Relaxed structures from a DFT study of the aqueous cleavage of the Si-O bond of Si(OH)3-OH by H2F3⁻; 3 further explicit waters

They can include metastable forms and fragments. Learned potentials proposed many of the starting structures.

The reactants' complex (3 F, 12 H, 7 O and 1 Si atoms, charge -1, singlet), relaxed in B3LYP-D4 in a continuum of water:
23
pbc="F F F"
O -2.264 -0.259 2.882
Si -1.231 0.163 1.684
O -0.047 1.09 2.333
O -2.055 0.936 0.508
O -0.541 -1.214 1.116
F -1.537 -2.181 -1.057
F -0.491 1.52 -1.459
F 2.14 -1.558 -2.008
O 1.51 1.781 0.16
O -0.353 -0.738 -2.488
O 2.061 -0.858 0.26
H -2.748 0.439 3.349
H 0.595 1.463 1.682
H -1.515 1.21 -0.29
H -0.968 -1.646 0.321
H -0.398 0.208 -2.085
H 2.121 -1.261 -0.984
H 2.072 2.554 0.005
H 0.801 1.785 -0.545
H -0.952 -1.452 -1.798
H 0.592 -1.025 -2.422
H 2.044 0.135 0.223
H 1.164 -1.09 0.612

The products' complex (3 F, 12 H, 7 O and 1 Si atoms, charge -1, singlet), relaxed in B3LYP-D4 in a continuum of water:
23
pbc="F F F"
O -0.638 2.015 0.687
Si -1.53 1.445 -0.54
O -1.019 1.846 -2.022
O -1.758 -0.165 -0.458
O 1.181 0.587 -2.852
F -2.95 2.192 -0.375
F 1.927 -1.392 0.932
F 0.483 -2.003 2.615
O 0.534 -1.596 -1.364
O -2.009 -1.251 1.934
O 1.904 1.25 0.745
H 0.321 1.734 0.747
H -0.183 1.418 -2.369
H -1.879 -0.587 0.445
H 1.972 1.004 -2.479
H 1.062 -0.254 -2.334
H 1.164 -1.724 1.837
H -0.326 -1.214 -1.089
H 1.076 -1.57 -0.542
H -1.115 -1.563 2.211
H -2.567 -2.044 1.931
H 1.956 0.266 0.84
H 2.395 1.608 1.5

An intermediate (3 F, 12 H, 7 O and 1 Si atoms, charge -1, singlet), relaxed in B3LYP-D4 in a continuum of water:
23
pbc="F F F"
O 3.355 0.062 -0.938
Si 1.932 0.026 -0.045
O 1.336 -1.459 0.503
O 0.993 -0.066 -1.523
O 1.085 1.428 0.374
F 2.867 0.183 1.433
F -2.239 0.104 2.225
F -2.757 1.282 -1.476
O -1.471 -0.705 -1.676
O -1.376 -1.942 0.626
O -1.566 1.812 0.73
H 4.151 0.091 -0.387
H 1.713 -1.719 1.357
H 1.434 -0.58 -2.214
H -2.054 1.669 -0.136
H -2.086 0.208 -1.604
H -1.717 -1.286 1.272
H -0.481 -0.417 -1.645
H 1.394 1.799 1.214
H -0.395 -1.819 0.643
H -1.578 -1.223 -0.813
H -0.603 1.663 0.531
H -1.937 0.89 1.55

An intermediate (3 F, 12 H, 7 O and 1 Si atoms, charge -1, singlet), relaxed in B3LYP-D4 in a continuum of water:
23
pbc="F F F"
O 1.775 -0.777 1.949
Si 1.112 0.593 1.265
O -0.009 1.506 2.059
O 1.43 0.934 -0.35
O -0.242 -0.585 0.663
F 2.385 1.588 1.806
F -2.162 0.336 -0.743
F -1.679 0.102 -3.003
O -2.744 1.163 1.732
O 0.986 -0.625 -2.58
O 0.574 -2.629 -0.788
H 2.617 -0.612 2.398
H -0.968 1.305 1.969
H 2.147 1.575 -0.476
H 0.086 -1.414 0.195
H -0.976 -0.209 0.087
H -1.915 0.215 -2.001
H -2.705 0.938 0.775
H -3.166 2.034 1.772
H 1.167 -0.022 -1.821
H 0.076 -0.393 -2.854
H 1.424 -3 -0.508
H 0.788 -2.025 -1.548
